Relaxed point defects in PbGe2I6 (R-3m)

Each is one defect in a periodic cell, named by the atoms that it adds and removes. Nearby atoms may have rearranged, and its site needn't be the most stable one. Unless it was free, the lattice is the bulk crystal's, which may come from another functional.

One interstitial C atom (CGe14I42Pb7, charge +3, atomic moments summing to 0.7 μB), loosely relaxed in r2SCAN+rVV10:
64
Lattice="2.1568 -11.2071 0 10.784 -3.7357 0 -2.1568 1.2452 20.9935" pbc="T T T"
Pb 10.754 -11.209 0.009
Pb 8.635 -7.426 0.028
Pb 2.186 -3.777 0.071
I 4.36 -9.982 1.982
I 8.617 -9.903 1.996
I 2.135 -6.311 2.018
I 10.826 -6.223 2.016
I 10.593 -13.796 2.149
I 6.433 -5.982 2.159
I 4.494 -2.58 2.195
C 6.455 -3.722 2.94
I 6.488 -3.73 5.163
I 6.473 -11.187 5.394
I 10.768 -11.137 5.401
I 4.326 -7.464 5.405
I 8.685 -7.456 5.406
I 2.126 -3.759 5.407
I 0.003 0.04 5.404
Ge 10.791 -8.702 7.041
Ge 2.136 -8.801 7.134
Ge 6.401 -8.633 7.121
Ge 2.25 -1.2 7.117
Ge 8.622 -12.237 7.192
Ge 4.156 -5.065 7.214
Ge 8.797 -5.052 7.209
I 10.805 -13.685 8.826
I 4.304 -9.958 8.812
I 8.615 -10.034 8.848
I 2.211 -6.183 8.847
I 6.462 -6.245 8.825
I 4.281 -2.466 8.821
I -0.057 -2.434 8.848
I 6.453 -11.222 12.196
I 10.807 -11.204 12.178
I 4.327 -7.476 12.183
I 8.634 -7.497 12.184
I 2.154 -3.719 12.176
I 6.471 -3.748 12.178
I 0.009 0.009 12.18
Ge 8.624 -12.473 13.878
Ge 2.161 -8.715 13.879
Ge 6.47 -8.741 13.888
Ge 0.001 -4.985 13.884
Ge 4.316 -5.003 13.875
Ge 8.626 -4.984 13.882
Ge 2.138 -1.249 13.883
I 10.791 -13.706 15.587
I 4.288 -9.985 15.609
I 8.647 -9.962 15.597
I 2.165 -6.266 15.603
I 6.472 -6.24 15.596
I -0.028 -2.511 15.61
I 4.307 -2.504 15.588
I 6.488 -11.133 18.808
I 2.071 -3.781 18.849
I 6.548 -3.764 18.839
I 4.347 -7.534 18.995
I 0.03 -7.442 18.993
I -0.056 -0.026 19.026
I 8.622 -7.449 19.1
Pb 4.316 -2.48 20.48
Pb 4.352 -9.936 20.944
Pb 2.121 -6.248 20.941
Pb -2.118 1.223 20.98
